Relaxed point defects in Ga4GeSb2Se (I-42m)

Each is one defect in a periodic cell, named by the atoms that it adds and removes. Nearby atoms may have rearranged, and its site needn't be the most stable one. Unless it was free, the lattice is the bulk crystal's, which may come from another functional.

One Se vacancy (Ga24Ge6Sb12Se5, charge +2), relaxed in r2SCAN+rVV10:
47
Lattice="2.9604 -8.8811 -5.9274 2.9604 8.8811 -5.9274 8.8811 -2.9604 5.9274" pbc="T T T"
Sb 5.88 -3.002 -8.924
Ga 7.731 -1.829 -7.596
Ga 4.114 1.823 -7.606
Ga 4.387 -4.427 -7.311
Se 5.912 -5.941 -5.928
Ge 8.902 -3.03 -5.885
Se 11.819 -0.042 -5.943
Ga 4.362 -7.486 -4.557
Ga 13.398 -4.373 -4.561
Ga 10.296 -1.536 -4.563
Ga 4.427 4.406 -4.57
Ga 7.425 -4.433 -4.529
Ga 4.075 -1.843 -4.266
Ga 7.756 1.836 -4.252
Sb 5.941 -8.844 -2.986
Sb 3.01 -5.882 -3
Sb 8.88 -5.923 -2.963
Sb 11.818 -2.994 -3.006
Sb 2.942 0.035 -2.953
Sb 5.948 -2.98 -2.942
Sb 8.91 -0.035 -2.939
Sb 5.885 2.985 -2.938
Ga 10.417 -10.426 -1.418
Ga 7.37 -7.358 -1.38
Ga 10.387 -4.473 -1.394
Ga 1.412 -1.426 -1.397
Ga 7.325 -1.396 -1.377
Ga 4.512 1.4 -1.368
Ga 10.413 1.466 -1.383
Ga 7.387 4.481 -1.378
Ga 4.499 -4.49 -1.348
Ge 11.77 -5.982 -0.062
Ge 6.009 -5.861 -0.016
Se 2.975 -2.934 -0.005
Se 8.897 -2.918 -0.016
Ge 5.944 0.021 0.022
Ge 11.817 0.048 0.036
Se 8.888 2.962 0.009
Ga 10.358 -7.376 1.37
Ga 7.4 -4.436 1.402
Ga 4.526 -1.411 1.398
Ga 10.403 -1.415 1.388
Ga 7.359 1.441 1.414
Sb 8.886 -5.915 2.953
Sb 5.922 -2.961 2.957
Sb 8.879 -0.002 2.954
Ge 8.873 -2.96 5.899

One Se vacancy (Ga24Ge6Sb12Se5, charge -2), loosely relaxed in r2SCAN+rVV10:
47
Lattice="2.9604 -8.8811 -5.9274 2.9604 8.8811 -5.9274 8.8811 -2.9604 5.9274" pbc="T T T"
Sb 8.802 -0.073 -8.768
Sb 5.91 2.915 -8.821
Sb 5.991 -2.879 -8.709
Ga 4.348 -4.377 -7.309
Ga 4.568 1.447 -7.014
Ga 7.2 -1.235 -6.837
Se 5.926 -5.953 -5.945
Ge 8.839 -2.927 -5.865
Se 11.812 -0.042 -5.911
Se 5.914 5.916 -5.915
Ge 2.977 -2.996 -5.827
Ge 2.959 2.968 -5.833
Ga 4.69 -1.297 -5.078
Ga 7.21 1.318 -5.141
Ga 4.415 -7.472 -4.472
Ga 7.439 -4.395 -4.484
Ga 13.427 -4.392 -4.442
Ga 10.301 -1.551 -4.43
Ga 4.376 4.411 -4.422
Sb 5.824 -2.866 -3.122
Sb 3.067 -0.11 -3.125
Sb 8.781 0.116 -3.104
Sb 6.016 2.863 -3.099
Sb 8.911 -5.94 -2.975
Sb 11.923 -2.924 -2.839
Ga 4.561 -4.46 -1.458
Ga 7.319 -1.409 -1.503
Ga 4.486 1.413 -1.5
Ga 7.32 -7.321 -1.423
Ga 10.47 -4.559 -1.365
Ga 1.483 -1.399 -1.428
Ga 10.394 1.375 -1.444
Ga 7.285 4.488 -1.443
Ga 10.422 -10.434 -1.348
Se 8.885 -2.926 -0.058
Ge 5.933 -5.876 -0.007
Ge 0.042 -0.014 0.028
Ge 5.887 -0.003 -0.05
Se 8.898 2.972 0.033
Ga 10.399 -7.403 1.417
Ga 7.367 -4.491 1.38
Ga 10.407 -1.469 1.43
Ga 4.471 -1.411 1.425
Ga 7.336 1.392 1.365
Sb 8.891 -5.922 2.974
Sb 5.933 -2.962 2.968
Sb 8.87 -0.018 2.969

One Se vacancy (Ga24Ge6Sb12Se5, charge -1, atomic moments summing to 0.5 μB), loosely relaxed in r2SCAN+rVV10:
47
Lattice="2.9604 -8.8811 -5.9274 2.9604 8.8811 -5.9274 8.8811 -2.9604 5.9274" pbc="T T T"
Sb 6.069 -2.855 -8.669
Sb 8.72 -0.117 -8.681
Ga 4.124 1.849 -7.517
Ga 4.399 -4.391 -7.369
Ga 7.007 -1.099 -6.529
Ge 2.995 -2.973 -5.953
Se 5.935 -5.96 -5.943
Ge 8.756 -2.872 -5.943
Se 11.847 -0.022 -5.93
Ge 8.908 2.932 -5.927
Se 5.928 5.917 -5.921
Ga 4.713 -1.517 -4.891
Ga 7.429 1.264 -4.843
Ga 4.451 -7.525 -4.489
Ga 7.506 -4.433 -4.509
Ga 13.513 -4.446 -4.473
Ga 10.303 -1.572 -4.525
Ga 4.409 4.423 -4.43
Sb 3.133 -0.107 -3.144
Sb 6.013 2.842 -3.096
Sb 8.923 -5.99 -2.981
Sb 3.004 -5.895 -3.005
Sb 5.915 -2.995 -3.021
Sb 11.877 -2.985 -2.982
Sb 8.88 0.007 -2.983
Ga 1.512 -1.399 -1.471
Ga 4.5 1.419 -1.471
Ga 7.238 4.538 -1.457
Ga 10.441 -10.435 -1.364
Ga 7.327 -7.363 -1.442
Ga 4.531 -4.503 -1.378
Ga 10.437 -4.525 -1.404
Ga 7.308 -1.438 -1.431
Ga 10.345 1.489 -1.391
Se 8.878 -2.969 -0.03
Ge 0.068 -0.022 -0.01
Ge 5.869 -0.007 -0.01
Se 8.84 3.022 0.026
Ge 11.769 0.117 0.101
Ga 10.425 -7.328 1.367
Ga 7.343 -4.503 1.403
Ga 10.449 -1.497 1.404
Ga 7.371 1.365 1.367
Ga 4.432 -1.389 1.477
Sb 8.915 -0.054 2.945
Sb 8.891 -5.92 2.958
Sb 5.925 -2.953 2.969

One Se vacancy (Ga24Ge6Sb12Se5, charge -3, atomic moments summing to 1.7 μB), loosely relaxed in r2SCAN+rVV10:
47
Lattice="2.9604 -8.8811 -5.9274 2.9604 8.8811 -5.9274 8.8811 -2.9604 5.9274" pbc="T T T"
Ge 5.945 0.001 -11.821
Sb 6.006 -2.878 -8.798
Sb 8.807 -0.065 -8.805
Sb 5.845 2.895 -8.801
Ga 4.394 -4.334 -7.333
Ga 7.186 -1.268 -6.902
Ga 4.71 1.25 -6.864
Ge 2.991 2.906 -5.95
Se 5.923 -5.916 -5.921
Ge 3.086 -2.856 -5.877
Ge 8.863 -2.93 -5.942
Ge 8.775 2.871 -5.893
Se 5.913 5.907 -5.939
Ga 4.817 -1.123 -5.004
Ga 7.032 1.18 -4.987
Ga 4.385 -7.437 -4.461
Ga 13.375 -4.379 -4.456
Ga 7.481 -4.349 -4.49
Ga 10.305 -1.556 -4.479
Ga 4.334 4.367 -4.483
Sb 5.838 -2.877 -3.096
Sb 3.048 -0.089 -3.086
Sb 8.775 0.073 -3.093
Sb 5.969 2.884 -3.064
Sb 8.892 -5.93 -2.95
Sb 11.935 -2.856 -2.857
Ga 4.547 -4.518 -1.467
Ga 7.334 -1.44 -1.475
Ga 10.414 1.341 -1.453
Ga 4.465 1.432 -1.462
Ga 10.429 -10.418 -1.367
Ga 7.307 -7.34 -1.399
Ga 10.484 -4.497 -1.406
Ga 1.45 -1.395 -1.417
Ga 7.293 4.477 -1.426
Ge 5.894 -0.005 -0.051
Se 8.906 -8.858 0.01
Se 8.858 -2.973 -0.012
Se 8.882 2.95 0.016
Ga 10.519 -7.301 1.417
Ga 7.288 -4.545 1.38
Ga 4.461 -1.4 1.406
Ga 10.438 -1.439 1.417
Ga 7.322 1.399 1.38
Sb 8.882 -5.92 2.953
Sb 5.915 -2.958 2.962
Sb 8.887 0.002 2.968

One Sb vacancy (Ga24Ge6Sb11Se6, charge +3), relaxed in r2SCAN+rVV10:
47
Lattice="2.9604 -8.8811 -5.9274 2.9604 8.8811 -5.9274 8.8811 -2.9604 5.9274" pbc="T T T"
Sb 5.952 -2.957 -8.888
Sb 8.841 0.068 -8.832
Ga 4.419 -4.432 -7.39
Ga 7.448 -1.543 -7.306
Ga 4.158 1.344 -7.045
Se 5.951 -5.923 -5.966
Ge 3.061 -2.959 -6.009
Ge 8.887 -2.951 -5.931
Se 5.915 -0.023 -5.884
Ge 2.953 3.064 -5.87
Ge 8.896 2.867 -5.84
Ga 4.587 -7.698 -4.846
Ga 7.485 -4.391 -4.532
Ga 13.409 -4.44 -4.538
Ga 4.341 -1.554 -4.49
Ga 10.278 -1.519 -4.525
Ga 7.426 1.502 -4.455
Ga 4.434 4.405 -4.48
Sb 8.93 -5.906 -3.002
Sb 5.879 -3.019 -2.999
Sb 11.9 -2.931 -3.039
Sb 2.966 0.016 -2.975
Sb 8.86 5.928 -2.967
Sb 8.837 -0.059 -2.938
Sb 11.846 2.91 -2.904
Sb 5.94 2.974 -2.948
Ga 10.409 -10.373 -1.477
Ga 7.367 -7.259 -1.437
Ga 10.444 -4.474 -1.425
Ga 7.3 -1.483 -1.357
Ga 1.438 -1.397 -1.433
Ga 4.542 1.403 -1.421
Ga 10.345 1.383 -1.387
Ga 7.351 4.508 -1.379
Ga 4.708 -4.293 -1.079
Se 8.84 -8.87 -0.055
Ge 11.735 5.903 -0.081
Se 8.893 -2.993 -0.005
Se 2.941 -2.908 0.035
Ge 5.922 -0.004 0.005
Se 8.888 2.969 -0.01
Ga 10.204 -7.111 1.097
Ga 7.359 -4.492 1.426
Ga 10.423 -1.451 1.378
Ga 4.491 -1.355 1.441
Ga 7.363 1.423 1.36
Sb 8.9 0.005 2.903

One Sb vacancy (Ga24Ge6Sb11Se6, charge -3), loosely relaxed in r2SCAN+rVV10:
47
Lattice="2.9604 -8.8811 -5.9274 2.9604 8.8811 -5.9274 8.8811 -2.9604 5.9274" pbc="T T T"
Ga 6.178 1.714 -9.829
Sb 5.912 -2.946 -8.939
Ga 4.849 1.676 -7.586
Ga 7.536 -1.522 -7.389
Ga 4.476 -4.375 -7.281
Ge 3.155 2.894 -6.099
Ge 8.909 -2.99 -5.965
Se 11.737 -0.019 -5.983
Se 5.961 -5.9 -5.917
Se 6.01 -0.025 -5.912
Ge 3.085 -3.008 -5.785
Ge 14.635 -2.877 -5.827
Ga 7.489 -4.401 -4.562
Ga 13.242 -4.425 -4.553
Ga 10.33 -1.584 -4.565
Ga 7.525 1.553 -4.581
Ga 4.375 4.416 -4.592
Ga 4.534 -1.531 -4.488
Ga 2.526 -4.626 -3.924
Sb 5.605 -8.613 -3.092
Sb 8.885 -0.034 -2.983
Sb 5.931 2.966 -3.037
Sb 8.92 -5.942 -2.937
Sb 5.922 -3.085 -2.906
Sb 11.859 -2.943 -2.881
Sb 3.007 -0.019 -2.926
Ga 4.008 -4.703 -1.691
Ga 10.534 1.369 -1.488
Ga 7.363 4.486 -1.455
Ga 10.31 -10.401 -1.41
Ga 7.257 -7.389 -1.45
Ga 7.305 -1.447 -1.401
Ga 4.509 1.502 -1.382
Ga 10.485 -4.57 -1.29
Ga 1.307 -1.326 -1.334
Ge 5.798 -5.846 -0.193
Se 8.871 2.863 -0.075
Se 2.904 -2.863 -0.018
Se 8.924 -2.949 0.015
Ge 5.902 0.017 0.007
Ga 7.345 -4.579 1.305
Ga 10.571 -1.406 1.361
Ga 4.323 -1.28 1.398
Ga 7.372 1.373 1.428
Sb 9.093 -6.031 2.877
Sb 5.886 -2.93 2.863
Sb 8.96 -0.026 2.974

One Sb vacancy (Ga24Ge6Sb11Se6, charge +1), relaxed in r2SCAN+rVV10:
47
Lattice="2.9604 -8.8811 -5.9274 2.9604 8.8811 -5.9274 8.8811 -2.9604 5.9274" pbc="T T T"
Sb 5.957 -2.915 -8.937
Ga 4.434 -4.344 -7.393
Ga 7.496 -1.481 -7.374
Ga 4.16 1.351 -7.098
Ge 8.888 -2.932 -5.963
Se 5.863 -5.88 -5.938
Ge 2.971 -3.043 -5.943
Se 5.912 -0.02 -5.901
Ge 2.947 3.057 -5.893
Ge 8.944 2.84 -5.829
Ga 7.465 -4.396 -4.586
Ga 13.411 -4.387 -4.602
Ga 10.318 -1.523 -4.559
Ga 3.904 -7.033 -4.522
Ga 4.313 -1.573 -4.538
Ga 7.424 1.503 -4.453
Ga 4.427 4.406 -4.501
Sb 5.687 -8.629 -3.041
Sb 8.892 -5.926 -3.01
Sb 5.883 -3.011 -3.017
Sb 11.851 -2.993 -3.021
Sb 2.961 -0.001 -2.97
Sb 8.869 -0.055 -2.947
Sb 5.907 2.964 -2.938
Ga 10.374 -10.437 -1.472
Ga 10.423 1.436 -1.454
Ga 7.354 -7.365 -1.447
Ga 10.417 -4.549 -1.384
Ga 7.292 -1.461 -1.369
Ga 1.394 -1.416 -1.428
Ga 4.458 1.436 -1.378
Ga 7.356 4.529 -1.423
Ga 4.743 -4.312 -1.082
Se 8.903 2.975 -0.058
Ge 11.815 -11.788 -0.045
Se 8.905 -8.91 -0.025
Se 8.892 -2.987 -0.01
Se 2.959 -2.91 0.019
Ge 5.909 0.03 0.002
Ga 10.894 -7.805 1.439
Ga 7.468 -4.586 1.443
Ga 10.423 -1.437 1.398
Ga 4.409 -1.272 1.433
Ga 7.383 1.432 1.362
Sb 9.129 -6.14 2.922
Sb 5.898 -2.961 2.877
Sb 8.896 0.015 2.934

One Sb vacancy (Ga24Ge6Sb11Se6, charge -1), relaxed in r2SCAN+rVV10:
47
Lattice="2.9604 -8.8811 -5.9274 2.9604 8.8811 -5.9274 8.8811 -2.9604 5.9274" pbc="T T T"
Sb 5.982 -2.846 -8.86
Ga 4.434 -4.322 -7.383
Ga 7.527 -1.388 -7.278
Ga 4.85 2.064 -7.31
Se 5.901 -5.861 -5.958
Ge 3.004 -2.975 -5.932
Ge 8.9 -2.894 -5.881
Se 5.949 0.03 -5.852
Ge 8.879 2.856 -5.937
Ge 2.998 3 -5.927
Se 5.866 5.876 -5.94
Ga 3.876 -6.992 -4.575
Ga 7.422 -4.343 -4.515
Ga 13.392 -4.307 -4.513
Ga 4.426 -1.613 -4.487
Ga 10.38 -1.526 -4.463
Ga 4.346 4.441 -4.479
Ga 7.505 1.469 -4.446
Sb 5.703 -8.605 -3.067
Sb 8.981 -5.846 -2.998
Sb 2.965 -0.056 -2.966
Sb 11.99 2.727 -3.046
Sb 5.911 2.966 -2.967
Sb 5.67 -3.28 -2.862
Sb 12.12 -2.691 -2.869
Sb 8.809 -0.128 -2.859
Ga 10.389 -10.449 -1.495
Ga 7.395 -7.324 -1.458
Ga 4.047 -5.106 -1.409
Ga 10.571 -4.396 -1.415
Ga 7.161 -1.593 -1.37
Ga 1.385 -1.498 -1.417
Ga 4.469 1.425 -1.404
Ga 10.402 1.402 -1.387
Ga 7.304 4.526 -1.384
Se 8.901 -8.919 -0.056
Se 8.878 -2.998 -0.008
Ge 5.871 -0.008 0.009
Se 8.886 3.001 -0.005
Ga 10.888 -7.781 1.369
Ga 7.371 -4.591 1.367
Ga 10.476 -1.47 1.364
Ga 4.34 -1.341 1.391
Ga 7.367 1.412 1.366
Sb 5.861 -2.971 2.886
Sb 8.937 0 2.911
Ge 8.857 -2.937 5.869

One Sb vacancy (Ga24Ge6Sb11Se6, charge -2, atomic moments summing to 0.6 μB), loosely relaxed in r2SCAN+rVV10:
47
Lattice="2.9604 -8.8811 -5.9274 2.9604 8.8811 -5.9274 8.8811 -2.9604 5.9274" pbc="T T T"
Ge 5.834 0.138 -11.681
Ga 6.114 1.868 -9.701
Sb 5.97 -2.906 -8.927
Ga 4.824 1.686 -7.473
Ga 7.564 -1.453 -7.378
Ga 4.513 -4.368 -7.338
Se 5.988 -5.878 -5.965
Ge 8.941 -2.934 -5.968
Ge 3.132 2.915 -6.046
Ge 3.036 -3.009 -5.917
Se 5.97 -0.051 -5.878
Ga 7.483 -4.37 -4.607
Ga 4.395 4.428 -4.572
Ga 13.304 -4.402 -4.547
Ga 4.428 -1.603 -4.478
Ga 10.356 -1.551 -4.529
Ga 7.517 1.479 -4.521
Sb 5.625 -8.531 -3.072
Sb 8.942 -5.907 -3.012
Sb 5.959 2.978 -3.033
Sb 5.823 -3.19 -2.936
Sb 11.907 -2.902 -2.899
Sb 8.857 -0.093 -2.924
Sb 2.993 -0.022 -2.931
Ga 4.164 -4.967 -1.582
Ga 7.35 -7.345 -1.458
Ga 10.507 1.364 -1.46
Ga 10.419 -10.407 -1.414
Ga 10.477 -4.531 -1.374
Ga 7.232 -1.536 -1.388
Ga 4.521 1.507 -1.415
Ga 7.377 4.508 -1.446
Ga 1.365 -1.33 -1.269
Se 8.903 2.901 -0.061
Se 8.88 -8.872 -0.02
Ge 5.924 -5.963 -0.038
Se 8.899 -2.986 -0.004
Se 2.932 -2.93 -0.031
Ge 5.887 0.009 -0.016
Ga 10.549 -1.437 1.348
Ga 7.348 -4.531 1.386
Ga 4.301 -1.256 1.393
Ga 7.385 1.375 1.379
Ga 10.847 -7.692 1.464
Sb 9.051 -5.987 2.939
Sb 5.885 -2.873 2.896
Sb 8.981 -0.004 2.933

One Ge vacancy (Ga24Ge5Sb12Se6, charge -4), loosely relaxed in r2SCAN+rVV10:
47
Lattice="2.9604 -8.8811 -5.9274 2.9604 8.8811 -5.9274 8.8811 -2.9604 5.9274" pbc="T T T"
Sb 5.866 -2.862 -8.968
Ga 4.403 -4.385 -7.399
Ga 7.523 -1.563 -7.397
Ga 4.354 1.6 -7.384
Se 5.906 -5.934 -5.973
Ge 8.915 -2.961 -5.934
Se 5.923 0.009 -5.943
Se 11.848 -0.01 -5.885
Ge 2.967 3.01 -5.934
Ga 3.875 -7.978 -5.028
Ga 13.765 -3.964 -4.871
Ga 7.448 -4.421 -4.591
Ga 4.347 -1.522 -4.531
Ga 10.336 -1.544 -4.493
Ga 7.46 1.541 -4.535
Ga 4.389 4.443 -4.51
Sb 5.805 -8.781 -3.076
Sb 3.047 -6.042 -3.075
Sb 8.872 -5.955 -2.974
Sb 5.901 -2.993 -2.99
Sb 11.912 -3.015 -3.014
Sb 5.923 2.972 -2.967
Sb 2.889 -0.052 -2.925
Sb 8.878 -0.002 -2.946
Ga 7.301 -7.409 -1.396
Ga 4.429 -4.547 -1.405
Ga 10.439 -4.501 -1.423
Ga 7.304 -1.431 -1.389
Ga 4.469 1.419 -1.422
Ga 10.428 1.496 -1.414
Ga 7.402 4.506 -1.416
Ga 1.14 -1.087 -0.995
Ga 10.763 -10.747 -0.948
Ge 11.838 -5.957 -0.008
Ge 5.93 -5.91 -0.011
Se 2.976 -2.935 0.03
Se 8.87 -2.95 0
Ge 5.89 0 0.022
Se 8.911 2.998 0
Ga 10.448 -1.367 1.445
Ga 7.395 1.397 1.381
Ga 10.411 -7.355 1.48
Ga 7.313 -4.514 1.456
Ga 4.5 -1.426 1.502
Sb 8.959 -5.799 3.032
Sb 8.807 -0.079 3.025
Sb 6.043 -2.882 3.061

One Ge vacancy (Ga24Ge5Sb12Se6, charge +2), relaxed in r2SCAN+rVV10:
47
Lattice="2.9604 -8.8811 -5.9274 2.9604 8.8811 -5.9274 8.8811 -2.9604 5.9274" pbc="T T T"
Sb 5.982 -3.026 -8.979
Sb 8.885 -0.041 -8.88
Sb 5.83 3.02 -8.873
Ga 4.352 1.428 -7.35
Ga 4.366 -4.264 -7.325
Ga 7.373 -1.558 -7.311
Se 5.991 -5.808 -5.975
Ge 8.894 -2.941 -5.979
Ge 2.977 -2.856 -5.927
Se 5.872 -0.032 -5.889
Ge 2.964 2.867 -5.926
Ge 8.839 2.984 -5.898
Se 5.849 5.9 -5.866
Ga 13.806 -4.442 -4.958
Ga 10.371 -1.63 -4.555
Ga 7.479 -4.273 -4.496
Ga 7.512 1.424 -4.545
Ga 4.444 4.227 -4.505
Ga 4.246 -1.515 -4.341
Ga 4.798 -6.988 -4.211
Sb 12.126 -3.049 -3.266
Sb 8.907 -5.871 -3.007
Sb 8.907 -0.153 -2.991
Sb 5.954 2.8 -2.969
Sb 8.806 5.836 -2.975
Sb 5.889 -2.94 -2.911
Sb 11.779 2.92 -2.908
Sb 2.68 -0.085 -2.666
Ga 9.958 -9.974 -1.751
Ga 10.567 -4.471 -1.562
Ga 7.323 -7.242 -1.431
Ga 4.447 -4.459 -1.358
Ga 4.478 1.325 -1.392
Ga 10.388 1.28 -1.424
Ga 7.283 4.392 -1.375
Ga 7.364 -1.463 -1.347
Ga 0.992 -1.493 -0.984
Se 8.946 2.927 -0.089
Se 8.823 -8.766 0.047
Se 8.943 -2.993 -0.032
Ge 5.958 -0.007 0.012
Ga 10.449 -7.206 1.399
Ga 7.396 -4.503 1.372
Ga 10.439 -1.514 1.445
Ga 4.493 -1.434 1.352
Ga 7.371 1.481 1.356
Sb 8.939 0.069 2.945

One Ge vacancy (Ga24Ge5Sb12Se6, charge -2), loosely relaxed in r2SCAN+rVV10:
47
Lattice="2.9604 -8.8811 -5.9274 2.9604 8.8811 -5.9274 8.8811 -2.9604 5.9274" pbc="T T T"
Sb 5.872 -2.871 -9.047
Ga 4.376 -4.336 -7.426
Ga 7.467 -1.543 -7.422
Ga 4.367 1.571 -7.416
Se 5.946 -5.861 -6.027
Ge 8.89 -2.943 -5.983
Se 5.881 0.007 -5.952
Se 11.807 0.08 -5.86
Se 5.943 5.908 -5.843
Ga 4.192 -7.691 -5.1
Ga 13.623 -4.202 -5.077
Ga 7.455 -4.36 -4.573
Ga 7.45 1.508 -4.555
Ga 4.302 -1.518 -4.474
Ga 10.313 -1.538 -4.546
Ga 4.374 4.365 -4.517
Sb 11.976 -2.998 -3.152
Sb 5.832 -8.791 -3.077
Sb 3.028 -6.018 -3.123
Sb 8.872 -5.907 -2.986
Sb 5.906 -2.957 -2.972
Sb 8.871 -0.035 -2.97
Sb 5.923 2.932 -2.982
Sb 2.817 -0.068 -2.806
Ga 10.507 -4.485 -1.492
Ga 7.3 -7.341 -1.415
Ga 4.473 -4.551 -1.433
Ga 7.336 -1.443 -1.361
Ga 4.496 1.397 -1.418
Ga 10.402 1.422 -1.42
Ga 7.364 4.49 -1.44
Ga 10.665 -10.627 -0.798
Ga 1.203 -1.215 -0.801
Ge 5.934 -5.902 0.031
Ge 11.842 -5.917 -0.014
Se 8.914 -2.968 0.002
Ge 5.903 -0.024 0.026
Ge 11.831 -0.012 -0.016
Se 8.846 2.913 -0.026
Ga 7.342 1.355 1.447
Ga 10.403 -7.282 1.477
Ga 7.344 -4.486 1.485
Ga 4.535 -1.436 1.515
Ga 10.435 -1.406 1.475
Sb 8.94 -5.805 3.129
Sb 6.052 -2.878 3.116
Sb 8.809 -0.107 3.08

One Ge vacancy (Ga24Ge5Sb12Se6, charge -3, atomic moments summing to 0.6 μB), relaxed in r2SCAN+rVV10:
47
Lattice="2.9604 -8.8811 -5.9274 2.9604 8.8811 -5.9274 8.8811 -2.9604 5.9274" pbc="T T T"
Sb 5.865 -2.863 -9.014
Ga 4.385 -4.358 -7.42
Ga 7.487 -1.553 -7.411
Ga 4.358 1.578 -7.401
Se 5.93 -5.897 -6.003
Ge 8.903 -2.951 -5.965
Se 5.902 0.008 -5.952
Se 11.824 0.043 -5.873
Se 5.938 5.911 -5.875
Ga 4.096 -7.762 -5.065
Ga 13.667 -4.104 -5.019
Ga 7.464 -4.388 -4.576
Ga 4.328 -1.519 -4.503
Ga 10.322 -1.538 -4.523
Ga 7.455 1.527 -4.545
Ga 4.375 4.396 -4.515
Sb 5.824 -8.792 -3.076
Sb 3.031 -6.022 -3.095
Sb 11.942 -3.007 -3.088
Sb 8.877 -5.933 -2.976
Sb 5.904 -2.98 -2.982
Sb 8.869 -0.021 -2.962
Sb 5.918 2.949 -2.975
Sb 2.851 -0.068 -2.866
Ga 10.476 -4.485 -1.453
Ga 7.298 -7.371 -1.408
Ga 4.458 -4.554 -1.414
Ga 7.318 -1.439 -1.374
Ga 4.485 1.396 -1.423
Ga 10.413 1.452 -1.422
Ga 7.381 4.499 -1.436
Ga 1.181 -1.16 -0.865
Ga 10.706 -10.669 -0.845
Ge 5.936 -5.907 0.013
Ge 11.841 -5.935 -0.01
Se 8.893 -2.957 0.004
Ge 5.893 -0.02 0.029
Ge 11.835 0.013 -0.014
Se 8.873 2.949 -0.014
Ga 7.365 1.37 1.414
Ga 10.403 -7.308 1.48
Ga 7.329 -4.498 1.477
Ga 4.513 -1.446 1.505
Ga 10.44 -1.388 1.461
Sb 8.95 -5.797 3.091
Sb 6.052 -2.873 3.094
Sb 8.804 -0.096 3.053

One Ge vacancy (Ga24Ge5Sb12Se6, charge +1, atomic moments summing to 0.6 μB), loosely relaxed in r2SCAN+rVV10:
47
Lattice="2.9604 -8.8811 -5.9274 2.9604 8.8811 -5.9274 8.8811 -2.9604 5.9274" pbc="T T T"
Sb 5.984 -3.008 -8.937
Ga 4.397 1.531 -7.394
Ga 4.42 -4.328 -7.283
Ga 7.449 -1.524 -7.345
Se 5.961 -5.901 -5.958
Ge 8.858 -2.959 -5.957
Ge 2.989 -2.898 -5.92
Se 5.882 -0.005 -5.918
Ge 2.973 2.909 -5.932
Ge 8.856 2.999 -5.869
Se 5.846 5.963 -5.879
Se 11.767 0.139 -5.848
Ga 4.376 -7.671 -4.867
Ga 13.633 -4.498 -4.852
Ga 10.335 -1.618 -4.55
Ga 7.48 1.451 -4.553
Ga 7.443 -4.348 -4.522
Ga 4.442 4.3 -4.531
Ga 4.296 -1.515 -4.4
Sb 12.057 -3.019 -3.19
Sb 3.022 -6.029 -3.103
Sb 5.9 -8.868 -3.005
Sb 8.902 -5.881 -2.996
Sb 8.922 -0.08 -2.992
Sb 5.948 2.858 -2.987
Sb 5.923 -2.936 -2.935
Sb 8.869 5.839 -2.922
Sb 2.757 -0.075 -2.714
Sb 11.925 3.068 -2.746
Ga 10.006 -9.969 -1.669
Ga 7.278 -7.24 -1.46
Ga 10.542 -4.485 -1.512
Ga 4.472 -4.515 -1.435
Ga 7.38 -1.431 -1.353
Ga 4.49 1.387 -1.392
Ga 10.439 1.361 -1.431
Ga 7.279 4.427 -1.374
Ga 1.018 -1.094 -0.695
Se 8.88 2.894 -0.078
Se 8.941 -2.986 -0.013
Ge 5.921 -0.029 0.013
Ga 7.451 -4.542 1.435
Ga 4.5 -1.453 1.423
Ga 10.471 -1.5 1.435
Ga 7.336 1.437 1.378
Ga 10.5 -7.219 1.505
Sb 8.959 0.061 2.953

One Ge vacancy (Ga24Ge5Sb12Se6, charge -1, atomic moments summing to 0.6 μB), loosely relaxed in r2SCAN+rVV10:
47
Lattice="2.9604 -8.8811 -5.9274 2.9604 8.8811 -5.9274 8.8811 -2.9604 5.9274" pbc="T T T"
Sb 5.871 -2.853 -9.062
Ga 4.381 -4.316 -7.424
Ga 7.443 -1.538 -7.412
Ga 4.367 1.552 -7.414
Se 5.94 -5.845 -6.024
Ge 8.883 -2.951 -5.987
Se 5.877 0.001 -5.949
Ge 8.903 2.974 -5.876
Se 11.825 0.058 -5.842
Se 5.945 5.917 -5.833
Ga 4.17 -7.678 -5.133
Ga 13.629 -4.18 -5.12
Ga 7.446 -4.36 -4.571
Ga 7.446 1.501 -4.558
Ga 10.302 -1.55 -4.548
Ga 4.308 -1.532 -4.463
Ga 4.373 4.364 -4.526
Sb 11.974 -3.005 -3.153
Sb 5.812 -8.789 -3.065
Sb 3.033 -6.017 -3.093
Sb 8.872 -5.896 -2.982
Sb 5.916 -2.956 -2.96
Sb 8.866 -0.043 -2.973
Sb 5.919 2.931 -2.988
Sb 2.836 -0.054 -2.798
Sb 11.895 3.048 -2.794
Ga 10.496 -4.479 -1.481
Ga 7.31 -7.339 -1.426
Ga 4.489 -4.547 -1.429
Ga 7.34 -1.443 -1.354
Ga 4.496 1.416 -1.399
Ga 10.388 1.404 -1.418
Ga 7.355 4.462 -1.423
Ga 10.634 -10.591 -0.862
Ga 1.229 -1.243 -0.871
Ge 11.845 -5.904 -0.014
Se 8.916 -2.964 0.01
Ge 5.912 -0.016 0.028
Ge 11.826 -0.019 -0.013
Se 8.855 2.907 -0.025
Ga 10.431 -7.283 1.47
Ga 7.357 -4.488 1.486
Ga 4.536 -1.413 1.513
Ga 10.436 -1.414 1.476
Ga 7.332 1.361 1.458
Sb 6.038 -2.899 3.136
Sb 8.828 -0.097 3.092
